Relaxed structures from a DFT study of Cl on Se's site in free-standing monolayer WSe2 (2H) under 4% biaxial tension

They can include metastable forms and reference structures, such as a clean host or a free molecule. Learned potentials proposed many of the starting structures, and made any amorphous part.

A slab (ClSe71W36, charge +2, net moment 1 μB), relaxed in r2SCAN+rVV10:
108
Lattice="20.5869 0 0 -10.2934 17.8287 0 0 0 19" pbc="T T F"
Se 0.002 1.981 7.889
Se 3.429 1.996 7.88
Se 6.859 1.985 7.887
Se 10.292 1.984 7.883
Se 13.727 1.985 7.878
Se 17.16 1.998 7.871
Se -1.728 4.942 7.872
Se 1.73 4.941 7.875
Se 5.15 4.952 7.886
Se 8.578 4.953 7.882
Se 12.009 4.954 7.88
Se 15.438 4.954 7.882
Se -3.434 7.92 7.879
Se 0 7.912 7.878
Se 3.435 7.918 7.879
Se 6.866 7.922 7.88
Se 10.295 7.924 7.881
Se 13.723 7.924 7.88
Se -5.149 10.895 7.883
Se -1.718 10.892 7.88
Se 1.716 10.891 7.878
Se 5.15 10.893 7.878
Se 8.582 10.894 7.88
Se 12.009 10.896 7.883
Se -6.867 13.869 7.887
Se -3.437 13.869 7.886
Se -0.002 13.867 7.882
Se 3.435 13.868 7.877
Se 6.87 13.867 7.878
Se 10.297 13.865 7.886
Se -8.591 16.833 7.88
Se -5.157 16.845 7.888
Se -1.721 16.842 7.885
Se 1.717 16.841 7.88
Se 5.157 16.844 7.877
Se 8.596 16.833 7.874
W 3.41 0.012 9.502
W 6.857 0.005 9.507
W 10.293 0.002 9.502
W 13.73 0.005 9.496
W 17.177 0.012 9.492
W 1.724 2.978 9.496
W 5.145 2.975 9.511
W 8.577 2.975 9.505
W 12.011 2.975 9.5
W 15.442 2.973 9.503
W 18.863 2.977 9.491
W 0 5.918 9.493
W 3.433 5.94 9.506
W 6.866 5.944 9.504
W 10.294 5.944 9.501
W 13.722 5.944 9.501
W 17.155 5.941 9.503
W -1.717 8.907 9.497
W 1.718 8.907 9.497
W 5.15 8.912 9.499
W 8.58 8.914 9.5
W 12.009 8.914 9.501
W 15.438 8.911 9.5
W -3.433 11.884 9.502
W 0 11.882 9.498
W 3.434 11.884 9.496
W 6.867 11.885 9.498
W 10.294 11.883 9.504
W 13.722 11.886 9.505
W -8.58 14.859 9.511
W -5.154 14.86 9.507
W -1.718 14.859 9.503
W 1.719 14.858 9.498
W 5.154 14.859 9.496
W 8.581 14.859 9.506
W 10.293 17.818 9.495
Cl -0.003 1.983 11.029
Se 3.425 1.987 11.127
Se 6.864 1.984 11.128
Se 10.295 1.983 11.121
Se 13.725 1.981 11.12
Se 17.161 1.984 11.119
Se -1.716 4.947 11.119
Se 1.715 4.948 11.122
Se 5.151 4.957 11.129
Se 8.581 4.955 11.124
Se 12.009 4.953 11.121
Se 15.437 4.954 11.123
Se -3.432 7.923 11.12
Se 0.001 7.909 11.112
Se 3.433 7.925 11.121
Se 6.865 7.926 11.122
Se 10.294 7.924 11.121
Se 13.724 7.924 11.122
Se -5.147 10.893 11.122
Se -1.714 10.89 11.118
Se 1.717 10.89 11.115
Se 5.149 10.895 11.117
Se 8.578 10.894 11.122
Se 12.009 10.893 11.124
Se -6.863 13.865 11.128
Se -3.434 13.867 11.123
Se 0.002 13.865 11.117
Se 3.436 13.868 11.115
Se 6.862 13.866 11.119
Se 10.292 13.862 11.128
Se -8.585 16.842 11.127
Se -5.16 16.847 11.123
Se -1.717 16.84 11.123
Se 1.721 16.84 11.117
Se 5.16 16.845 11.111
Se 8.582 16.842 11.121

A slab (ClSe71W36, charge +1), relaxed in r2SCAN+rVV10:
108
Lattice="20.5869 0 0 -10.2934 17.8287 0 0 0 19" pbc="T T F"
Se 0 1.98 7.884
Se 3.43 1.997 7.872
Se 6.862 1.986 7.879
Se 10.294 1.984 7.879
Se 13.726 1.985 7.879
Se 17.157 1.997 7.872
Se -1.729 4.944 7.872
Se 1.729 4.944 7.872
Se 5.151 4.955 7.884
Se 8.579 4.955 7.882
Se 12.009 4.955 7.882
Se 15.436 4.955 7.885
Se -3.435 7.921 7.879
Se 0 7.915 7.878
Se 3.436 7.921 7.88
Se 6.866 7.923 7.882
Se 10.294 7.924 7.884
Se 13.722 7.923 7.883
Se -5.149 10.893 7.88
Se -1.716 10.892 7.876
Se 1.718 10.892 7.876
Se 5.151 10.893 7.88
Se 8.581 10.892 7.883
Se 12.008 10.893 7.883
Se -6.867 13.864 7.88
Se -3.435 13.867 7.876
Se 0 13.866 7.875
Se 3.435 13.867 7.876
Se 6.868 13.864 7.88
Se 10.294 13.861 7.885
Se -8.592 16.83 7.873
Se -5.156 16.843 7.878
Se -1.718 16.841 7.875
Se 1.718 16.841 7.875
Se 5.156 16.842 7.878
Se 8.592 16.83 7.873
W 3.412 0.011 9.493
W 6.859 0.004 9.497
W 10.293 0.001 9.497
W 13.729 0.004 9.497
W 17.175 0.011 9.492
W 1.725 2.978 9.489
W 5.146 2.974 9.505
W 8.577 2.974 9.502
W 12.01 2.974 9.502
W 15.441 2.972 9.506
W 18.862 2.977 9.489
W -3.432 5.942 9.505
W 0 5.921 9.492
W 3.432 5.941 9.505
W 6.865 5.944 9.506
W 10.294 5.943 9.505
W 13.722 5.944 9.506
W -1.717 8.909 9.498
W 1.718 8.909 9.498
W 5.15 8.912 9.503
W 8.579 8.914 9.506
W 12.009 8.914 9.506
W 15.439 8.912 9.502
W -3.432 11.885 9.498
W 0.001 11.883 9.496
W 3.433 11.885 9.499
W 6.866 11.884 9.503
W 10.294 11.882 9.507
W 13.722 11.885 9.503
W -8.579 14.857 9.506
W -5.152 14.858 9.498
W -1.718 14.859 9.495
W 1.719 14.858 9.495
W 5.153 14.857 9.498
W 8.581 14.857 9.507
W 10.293 17.817 9.49
Cl -0.001 1.981 11.02
Se 3.426 1.985 11.119
Se 6.864 1.98 11.123
Se 10.294 1.98 11.121
Se 13.724 1.979 11.123
Se 17.162 1.984 11.12
Se -1.716 4.947 11.119
Se 1.715 4.947 11.12
Se 5.15 4.954 11.127
Se 8.579 4.952 11.127
Se 12.008 4.951 11.127
Se 15.437 4.954 11.127
Se -3.431 7.925 11.124
Se 0 7.911 11.114
Se 3.432 7.925 11.123
Se 6.863 7.924 11.128
Se 10.294 7.923 11.128
Se 13.725 7.925 11.128
Se -5.145 10.895 11.122
Se -1.714 10.893 11.118
Se 1.715 10.893 11.118
Se 5.147 10.895 11.122
Se 8.578 10.894 11.128
Se 12.01 10.894 11.128
Se -6.86 13.866 11.124
Se -3.432 13.869 11.118
Se 0 13.867 11.115
Se 3.433 13.868 11.118
Se 6.862 13.866 11.124
Se 10.294 13.863 11.128
Se -8.583 16.841 11.12
Se -5.158 16.845 11.113
Se -1.718 16.839 11.117
Se 1.718 16.838 11.117
Se 5.158 16.844 11.113
Se 8.583 16.841 11.121

A slab (ClSe71W36, net moment 1 μB), relaxed in r2SCAN+rVV10:
108
Lattice="20.5869 0 0 -10.2934 17.8287 0 0 0 19" pbc="T T F"
Se 0.001 1.983 7.891
Se 3.434 1.998 7.874
Se 6.863 1.986 7.884
Se 10.293 1.985 7.884
Se 13.724 1.987 7.886
Se 17.152 1.996 7.875
Se -1.73 4.949 7.877
Se 1.731 4.948 7.874
Se 5.152 4.957 7.889
Se 8.58 4.957 7.886
Se 12.007 4.956 7.886
Se 15.435 4.959 7.887
Se -3.435 7.925 7.883
Se 0.001 7.918 7.883
Se 3.435 7.924 7.884
Se 6.866 7.925 7.885
Se 10.294 7.925 7.886
Se 13.722 7.926 7.886
Se -5.147 10.896 7.883
Se -1.716 10.895 7.881
Se 1.717 10.895 7.88
Se 5.149 10.895 7.884
Se 8.579 10.893 7.885
Se 12.009 10.894 7.886
Se -6.864 13.865 7.883
Se -3.433 13.868 7.881
Se 0 13.868 7.88
Se 3.433 13.868 7.881
Se 6.866 13.865 7.885
Se 10.296 13.861 7.887
Se -8.588 16.829 7.877
Se -5.152 16.843 7.883
Se -1.716 16.841 7.881
Se 1.716 16.841 7.881
Se 5.152 16.842 7.881
Se 8.587 16.83 7.875
W 3.417 0.015 9.494
W 6.862 0.004 9.5
W 10.293 0.002 9.501
W 13.727 0.002 9.499
W 17.169 0.009 9.493
W 1.735 2.984 9.49
W 5.147 2.974 9.507
W 8.578 2.976 9.504
W 12.008 2.976 9.504
W 15.441 2.978 9.507
W 18.855 2.981 9.487
W -3.435 5.947 9.506
W 0.005 5.924 9.494
W 3.432 5.945 9.507
W 6.867 5.947 9.507
W 10.294 5.945 9.506
W 13.721 5.946 9.506
W -5.148 8.916 9.504
W -1.718 8.912 9.5
W 1.718 8.913 9.5
W 5.15 8.913 9.504
W 8.579 8.915 9.506
W 12.008 8.915 9.506
W -6.862 11.885 9.504
W -3.431 11.887 9.5
W 0.001 11.885 9.499
W 3.432 11.886 9.5
W 6.865 11.884 9.503
W 10.293 11.883 9.506
W -8.577 14.853 9.506
W -5.151 14.858 9.5
W -1.716 14.86 9.499
W 1.717 14.859 9.499
W 5.149 14.86 9.499
W 8.583 14.856 9.506
W 10.293 17.812 9.486
Cl 0.003 1.984 11.012
Se 3.429 1.985 11.12
Se 6.865 1.981 11.122
Se 10.293 1.982 11.121
Se 13.723 1.982 11.12
Se 17.159 1.984 11.116
Se -1.716 4.949 11.115
Se 1.717 4.95 11.12
Se 5.151 4.957 11.124
Se 8.58 4.954 11.126
Se 12.007 4.954 11.126
Se 15.437 4.958 11.126
Se -3.431 7.929 11.123
Se 0.001 7.914 11.111
Se 3.431 7.928 11.122
Se 6.864 7.926 11.126
Se 10.294 7.925 11.126
Se 13.724 7.927 11.125
Se -5.145 10.897 11.122
Se -1.714 10.895 11.118
Se 1.715 10.895 11.118
Se 5.146 10.896 11.121
Se 8.577 10.895 11.125
Se 12.01 10.895 11.125
Se -6.86 13.866 11.123
Se -3.432 13.87 11.118
Se 0 13.868 11.117
Se 3.432 13.869 11.118
Se 6.861 13.866 11.119
Se 10.295 13.863 11.125
Se -8.581 16.841 11.114
Se -5.156 16.846 11.112
Se -1.717 16.84 11.119
Se 1.717 16.839 11.118
Se 5.156 16.845 11.113
Se 8.581 16.841 11.115

A slab (ClSe71W36, charge +1), relaxed in HSE06:
108
Lattice="20.5122 0 0 -10.2561 17.7641 0 0 0 19" pbc="T T F"
Se 0 1.974 7.887
Se 3.417 1.99 7.877
Se 6.837 1.978 7.883
Se 10.256 1.977 7.883
Se 13.675 1.979 7.883
Se 17.095 1.991 7.877
Se -1.723 4.925 7.877
Se 1.723 4.925 7.877
Se 5.132 4.937 7.887
Se 8.548 4.937 7.884
Se 11.964 4.937 7.884
Se 15.38 4.937 7.887
Se -3.422 7.892 7.883
Se 0 7.885 7.883
Se 3.422 7.892 7.883
Se 6.84 7.895 7.884
Se 10.256 7.895 7.885
Se 13.672 7.895 7.884
Se -5.13 10.854 7.883
Se -1.71 10.853 7.88
Se 1.71 10.853 7.88
Se 5.13 10.855 7.883
Se 8.548 10.854 7.884
Se 11.964 10.854 7.884
Se -6.841 13.815 7.883
Se -3.422 13.817 7.881
Se 0 13.817 7.881
Se 3.422 13.817 7.88
Se 6.841 13.815 7.883
Se 10.256 13.812 7.887
Se -8.561 16.77 7.877
Se -5.136 16.782 7.882
Se -1.711 16.78 7.88
Se 1.712 16.78 7.881
Se 5.136 16.782 7.883
Se 8.562 16.77 7.877
W 3.4 0.011 9.494
W 6.835 0.004 9.498
W 10.256 0.001 9.499
W 13.678 0.005 9.499
W 17.113 0.012 9.494
W 1.717 2.965 9.492
W 5.128 2.962 9.505
W 8.546 2.964 9.501
W 11.966 2.964 9.502
W 15.385 2.962 9.506
W 18.795 2.965 9.492
W -3.42 5.92 9.505
W 0 5.899 9.494
W 3.42 5.92 9.505
W 6.84 5.923 9.504
W 10.256 5.922 9.503
W 13.672 5.923 9.504
W -1.712 8.877 9.499
W 1.712 8.877 9.498
W 5.13 8.88 9.501
W 8.547 8.882 9.503
W 11.965 8.882 9.503
W 15.382 8.88 9.502
W -3.42 11.842 9.499
W 0 11.84 9.497
W 3.42 11.842 9.499
W 6.84 11.842 9.501
W 10.256 11.84 9.504
W 13.672 11.842 9.501
W -8.548 14.803 9.505
W -5.133 14.804 9.498
W -1.712 14.805 9.497
W 1.712 14.805 9.497
W 5.133 14.804 9.498
W 8.548 14.804 9.505
W 10.256 17.755 9.492
Cl 0 1.973 11.011
Se 3.417 1.976 11.117
Se 6.84 1.974 11.119
Se 10.256 1.974 11.118
Se 13.673 1.974 11.12
Se 17.096 1.977 11.118
Se -1.71 4.931 11.118
Se 1.711 4.93 11.117
Se 5.133 4.937 11.123
Se 8.548 4.935 11.122
Se 11.964 4.935 11.122
Se 15.38 4.937 11.123
Se -3.42 7.897 11.12
Se 0 7.883 11.111
Se 3.42 7.897 11.12
Se 6.839 7.896 11.122
Se 10.256 7.895 11.121
Se 13.673 7.897 11.122
Se -5.128 10.856 11.118
Se -1.709 10.854 11.116
Se 1.709 10.853 11.115
Se 5.128 10.856 11.118
Se 8.546 10.854 11.122
Se 11.966 10.854 11.122
Se -6.836 13.815 11.12
Se -3.421 13.818 11.115
Se 0 13.817 11.114
Se 3.421 13.818 11.115
Se 6.836 13.815 11.119
Se 10.256 13.812 11.123
Se -8.55 16.778 11.117
Se -5.138 16.783 11.111
Se -1.711 16.778 11.115
Se 1.712 16.778 11.115
Se 5.139 16.784 11.111
Se 8.551 16.778 11.117

A slab (ClSe71W36, net moment 1 μB), relaxed in HSE06:
108
Lattice="20.5122 0 0 -10.2561 17.7641 0 0 0 19" pbc="T T F"
Se 0.002 1.974 7.893
Se 3.421 1.99 7.879
Se 6.838 1.976 7.887
Se 10.255 1.976 7.888
Se 13.674 1.978 7.889
Se 17.09 1.987 7.882
Se -1.723 4.932 7.883
Se 1.724 4.929 7.878
Se 5.133 4.936 7.893
Se 8.548 4.937 7.89
Se 11.963 4.936 7.889
Se 15.38 4.939 7.89
Se -3.423 7.896 7.886
Se 0.001 7.89 7.886
Se 3.422 7.894 7.888
Se 6.841 7.895 7.889
Se 10.257 7.895 7.89
Se 13.673 7.896 7.89
Se -5.129 10.856 7.887
Se -1.71 10.855 7.885
Se 1.711 10.855 7.883
Se 5.131 10.854 7.888
Se 8.548 10.853 7.889
Se 11.965 10.853 7.89
Se -6.838 13.813 7.886
Se -3.42 13.817 7.885
Se 0 13.816 7.884
Se 3.419 13.816 7.884
Se 6.841 13.813 7.889
Se 10.259 13.81 7.891
Se -8.558 16.767 7.882
Se -5.134 16.781 7.888
Se -1.711 16.779 7.884
Se 1.709 16.778 7.885
Se 5.132 16.779 7.885
Se 8.557 16.767 7.88
W 3.403 0.014 9.495
W 6.837 0.003 9.5
W 10.255 0 9.5
W 13.677 0 9.499
W 17.107 0.005 9.494
W 1.727 2.972 9.491
W 5.129 2.96 9.506
W 8.546 2.963 9.504
W 11.963 2.963 9.503
W 15.383 2.966 9.506
W 18.79 2.968 9.488
W 0.006 5.904 9.494
W 3.418 5.921 9.506
W 6.841 5.924 9.506
W 10.256 5.922 9.506
W 13.672 5.922 9.506
W 17.088 5.926 9.506
W -5.128 8.883 9.504
W -1.712 8.879 9.499
W 1.711 8.881 9.499
W 5.131 8.88 9.503
W 8.547 8.881 9.506
W 11.964 8.881 9.506
W -6.837 11.842 9.504
W -3.419 11.843 9.5
W 0.001 11.841 9.498
W 3.419 11.842 9.5
W 6.84 11.839 9.503
W 10.255 11.839 9.506
W -8.544 14.798 9.506
W -5.132 14.802 9.5
W -1.711 14.804 9.499
W 1.71 14.803 9.498
W 5.129 14.804 9.499
W 8.551 14.802 9.506
W 10.255 17.746 9.489
Cl 0.003 1.974 11
Se 3.418 1.977 11.117
Se 6.84 1.972 11.119
Se 10.255 1.973 11.117
Se 13.672 1.973 11.116
Se 17.094 1.975 11.111
Se -1.71 4.934 11.11
Se 1.711 4.933 11.117
Se 5.132 4.936 11.12
Se 8.548 4.935 11.122
Se 11.964 4.934 11.121
Se 15.381 4.939 11.122
Se -3.419 7.899 11.119
Se 0.001 7.886 11.108
Se 3.418 7.899 11.117
Se 6.838 7.896 11.122
Se 10.256 7.895 11.122
Se 13.675 7.897 11.12
Se -5.126 10.857 11.118
Se -1.708 10.855 11.114
Se 1.709 10.855 11.115
Se 5.128 10.855 11.117
Se 8.546 10.854 11.122
Se 11.966 10.854 11.121
Se -6.834 13.814 11.12
Se -3.419 13.818 11.114
Se 0 13.816 11.113
Se 3.419 13.817 11.114
Se 6.836 13.814 11.115
Se 10.259 13.811 11.121
Se -8.549 16.777 11.112
Se -5.137 16.783 11.108
Se -1.711 16.777 11.115
Se 1.71 16.776 11.113
Se 5.136 16.781 11.109
Se 8.548 16.777 11.114

A slab (ClSe71W36, charge -1, net moment 2 μB), relaxed in r2SCAN+rVV10:
108
Lattice="20.5869 0 0 -10.2934 17.8287 0 0 0 19" pbc="T T F"
Se 0 1.98 7.897
Se 3.439 1.992 7.876
Se 6.865 1.983 7.886
Se 10.294 1.982 7.886
Se 13.723 1.983 7.887
Se 17.149 1.992 7.877
Se -1.729 4.953 7.877
Se 1.73 4.952 7.877
Se 5.154 4.955 7.89
Se 8.581 4.954 7.888
Se 12.008 4.954 7.889
Se 15.434 4.955 7.89
Se -3.434 7.924 7.887
Se 0 7.92 7.884
Se 3.435 7.923 7.887
Se 6.866 7.923 7.888
Se 10.294 7.923 7.889
Se 13.722 7.924 7.889
Se -5.147 10.894 7.886
Se -1.716 10.895 7.883
Se 1.716 10.895 7.883
Se 5.148 10.893 7.886
Se 8.579 10.891 7.888
Se 12.008 10.891 7.888
Se -6.863 13.862 7.886
Se -3.431 13.865 7.883
Se 0.001 13.866 7.882
Se 3.432 13.865 7.883
Se 6.864 13.862 7.887
Se 10.294 13.858 7.89
Se -8.584 16.824 7.876
Se -5.149 16.839 7.883
Se -1.714 16.838 7.883
Se 1.716 16.838 7.883
Se 5.15 16.839 7.885
Se 8.584 16.824 7.877
W 3.42 0.005 9.492
W 6.863 -0.001 9.499
W 10.294 -0.001 9.5
W 13.725 -0.001 9.5
W 17.168 0.005 9.493
W 1.742 2.985 9.484
W 5.15 2.973 9.505
W 8.581 2.973 9.503
W 12.007 2.973 9.504
W 15.438 2.974 9.506
W 18.846 2.986 9.484
W 0.001 5.929 9.493
W 3.436 5.943 9.506
W 6.866 5.944 9.506
W 10.294 5.944 9.506
W 13.721 5.944 9.506
W 17.152 5.943 9.506
W -1.716 8.914 9.499
W 1.716 8.914 9.499
W 5.15 8.914 9.504
W 8.58 8.913 9.506
W 12.008 8.913 9.506
W 15.438 8.914 9.504
W -3.431 11.885 9.5
W 0 11.885 9.499
W 3.431 11.885 9.501
W 6.863 11.882 9.504
W 10.294 11.881 9.506
W 13.724 11.882 9.503
W -5.146 14.856 9.499
W -1.715 14.856 9.499
W 1.716 14.856 9.499
W 5.147 14.856 9.5
W 8.579 14.852 9.506
W 12.008 14.852 9.505
W 10.294 17.797 9.484
Cl 0 1.979 11.002
Se 3.431 1.981 11.112
Se 6.866 1.978 11.117
Se 10.294 1.978 11.119
Se 13.722 1.979 11.118
Se 17.157 1.981 11.113
Se 1.717 4.95 11.113
Se -1.716 4.951 11.113
Se 5.152 4.954 11.122
Se 8.58 4.951 11.122
Se 12.008 4.952 11.122
Se 15.436 4.954 11.122
Se -3.431 7.927 11.118
Se 0 7.915 11.11
Se 3.432 7.926 11.118
Se 6.864 7.924 11.122
Se 10.294 7.923 11.124
Se 13.724 7.925 11.122
Se -5.145 10.895 11.119
Se -1.714 10.895 11.116
Se 1.715 10.894 11.116
Se 5.146 10.895 11.119
Se 8.577 10.893 11.122
Se 12.01 10.893 11.122
Se -6.858 13.864 11.118
Se -3.43 13.867 11.115
Se 0 13.866 11.115
Se 3.431 13.867 11.116
Se 6.86 13.864 11.118
Se 10.294 13.86 11.122
Se -8.579 16.837 11.112
Se -5.153 16.841 11.109
Se -1.716 16.836 11.115
Se 1.716 16.836 11.116
Se 5.154 16.841 11.11
Se 8.58 16.837 11.113

A slab (ClSe71W36, charge -1), relaxed in r2SCAN+rVV10:
108
Lattice="20.5869 0 0 -10.2934 17.8287 0 0 0 19" pbc="T T F"
Se 0 1.981 7.895
Se 3.437 1.994 7.878
Se 6.864 1.984 7.887
Se 10.293 1.982 7.886
Se 13.723 1.984 7.887
Se 17.15 1.994 7.878
Se -1.73 4.951 7.878
Se 1.73 4.951 7.878
Se 5.153 4.956 7.89
Se 8.58 4.955 7.888
Se 12.007 4.954 7.888
Se 15.434 4.956 7.89
Se -3.434 7.924 7.887
Se 0.001 7.92 7.885
Se 3.435 7.924 7.887
Se 6.866 7.924 7.888
Se 10.294 7.924 7.888
Se 13.722 7.924 7.888
Se -5.147 10.894 7.886
Se -1.715 10.895 7.883
Se 1.717 10.895 7.883
Se 5.148 10.895 7.885
Se 8.579 10.892 7.888
Se 12.009 10.892 7.888
Se -6.863 13.863 7.886
Se -3.431 13.866 7.883
Se 0 13.867 7.882
Se 3.432 13.866 7.883
Se 6.865 13.863 7.886
Se 10.295 13.859 7.89
Se -8.585 16.826 7.878
Se -5.15 16.84 7.884
Se -1.716 16.839 7.883
Se 1.716 16.839 7.883
Se 5.151 16.84 7.884
Se 8.587 16.826 7.878
W 3.418 0.007 9.493
W 6.862 0.001 9.499
W 10.293 0 9.5
W 13.725 0.001 9.499
W 17.17 0.007 9.493
W 1.736 2.984 9.486
W 5.15 2.975 9.506
W 8.579 2.974 9.503
W 12.008 2.973 9.503
W 15.437 2.974 9.506
W 18.851 2.983 9.485
W 0.001 5.928 9.493
W 3.436 5.944 9.506
W 6.866 5.945 9.505
W 10.293 5.944 9.505
W 13.721 5.945 9.506
W 17.151 5.944 9.506
W -1.716 8.914 9.499
W 1.717 8.914 9.499
W 5.151 8.915 9.503
W 8.58 8.913 9.505
W 12.008 8.913 9.505
W 15.437 8.915 9.503
W -3.431 11.886 9.5
W 0.001 11.886 9.499
W 3.432 11.886 9.5
W 6.864 11.882 9.503
W 10.294 11.88 9.505
W 13.724 11.882 9.503
W -5.147 14.856 9.499
W -1.716 14.857 9.499
W 1.717 14.857 9.499
W 5.149 14.856 9.499
W 8.58 14.852 9.506
W 12.009 14.852 9.506
W 10.294 17.805 9.485
Cl 0 1.981 11.004
Se 3.43 1.983 11.112
Se 6.866 1.98 11.118
Se 10.293 1.98 11.118
Se 13.721 1.979 11.118
Se 17.158 1.982 11.112
Se -1.716 4.95 11.113
Se 1.717 4.95 11.113
Se 5.152 4.956 11.122
Se 8.58 4.953 11.122
Se 12.007 4.952 11.121
Se 15.435 4.955 11.122
Se -3.431 7.928 11.118
Se 0.001 7.915 11.109
Se 3.432 7.928 11.118
Se 6.864 7.926 11.122
Se 10.294 7.924 11.122
Se 13.724 7.925 11.122
Se -5.145 10.896 11.119
Se -1.714 10.895 11.116
Se 1.716 10.895 11.116
Se 5.146 10.896 11.119
Se 8.577 10.893 11.122
Se 12.011 10.893 11.121
Se -6.859 13.864 11.118
Se -3.431 13.868 11.115
Se 0.001 13.867 11.115
Se 3.432 13.868 11.116
Se 6.86 13.864 11.118
Se 10.294 13.86 11.121
Se -8.58 16.838 11.112
Se -5.154 16.842 11.109
Se -1.717 16.838 11.115
Se 1.717 16.837 11.115
Se 5.155 16.842 11.109
Se 8.581 16.838 11.112

A slab (ClSe71W36, charge -1, net moment 2 μB), relaxed in r2SCAN+rVV10:
108
Lattice="20.5869 0 0 -10.2934 17.8287 0 0 0 19" pbc="T T F"
Se 0.001 1.983 7.899
Se 3.439 1.994 7.878
Se 6.865 1.986 7.887
Se 10.295 1.984 7.885
Se 13.724 1.986 7.887
Se 17.15 1.994 7.878
Se -1.728 4.954 7.877
Se 1.731 4.954 7.877
Se 5.154 4.957 7.89
Se 8.581 4.956 7.887
Se 12.008 4.956 7.887
Se 15.435 4.957 7.89
Se -3.434 7.926 7.886
Se 0.001 7.922 7.883
Se 3.436 7.926 7.886
Se 6.866 7.926 7.887
Se 10.295 7.925 7.887
Se 13.723 7.926 7.887
Se -5.147 10.896 7.885
Se -1.715 10.897 7.881
Se 1.717 10.897 7.881
Se 5.15 10.896 7.885
Se 8.58 10.894 7.888
Se 12.009 10.894 7.888
Se -6.863 13.865 7.887
Se -3.431 13.868 7.882
Se 0.001 13.869 7.88
Se 3.433 13.868 7.882
Se 6.866 13.865 7.887
Se 10.295 13.862 7.891
Se -8.584 16.828 7.879
Se -5.149 16.842 7.884
Se -1.714 16.84 7.882
Se 1.717 16.841 7.882
Se 5.151 16.842 7.885
Se 8.586 16.828 7.879
W 3.421 0.009 9.494
W 6.864 0.002 9.499
W 10.295 0.002 9.499
W 13.725 0.002 9.499
W 17.169 0.009 9.495
W 1.743 2.988 9.486
W 5.151 2.976 9.506
W 8.581 2.975 9.502
W 12.008 2.975 9.502
W 15.439 2.976 9.506
W 18.846 2.988 9.486
W -3.434 5.946 9.506
W 0.001 5.931 9.493
W 3.436 5.946 9.506
W 6.867 5.946 9.505
W 10.295 5.946 9.504
W 13.722 5.947 9.505
W -5.148 8.917 9.502
W -1.715 8.917 9.498
W 1.717 8.916 9.498
W 5.151 8.917 9.502
W 8.58 8.915 9.504
W 12.009 8.915 9.505
W -6.862 11.884 9.503
W -3.43 11.887 9.499
W 0.001 11.888 9.497
W 3.432 11.888 9.499
W 6.864 11.884 9.503
W 10.295 11.883 9.506
W -8.578 14.855 9.507
W -5.145 14.858 9.499
W -1.714 14.859 9.497
W 1.717 14.859 9.497
W 5.148 14.858 9.499
W 8.58 14.855 9.507
W 10.295 17.8 9.487
Cl 0.001 1.982 11.003
Se 3.432 1.984 11.114
Se 6.867 1.981 11.117
Se 10.295 1.981 11.118
Se 13.722 1.981 11.118
Se 17.157 1.984 11.114
Se -1.715 4.954 11.114
Se 1.717 4.954 11.113
Se 5.153 4.957 11.121
Se 8.581 4.954 11.121
Se 12.008 4.954 11.121
Se 15.436 4.957 11.122
Se -3.43 7.93 11.117
Se 0.001 7.918 11.108
Se 3.433 7.93 11.117
Se 6.864 7.927 11.121
Se 10.295 7.925 11.122
Se 13.725 7.927 11.121
Se -5.144 10.898 11.118
Se -1.713 10.897 11.114
Se 1.716 10.897 11.114
Se 5.146 10.898 11.118
Se 8.578 10.895 11.122
Se 12.011 10.895 11.122
Se -6.857 13.866 11.118
Se -3.429 13.869 11.115
Se 0.001 13.868 11.114
Se 3.431 13.869 11.115
Se 6.86 13.866 11.118
Se 10.295 13.862 11.123
Se -8.578 16.84 11.114
Se -5.152 16.844 11.11
Se -1.715 16.839 11.115
Se 1.717 16.839 11.115
Se 5.154 16.844 11.11
Se 8.58 16.84 11.114
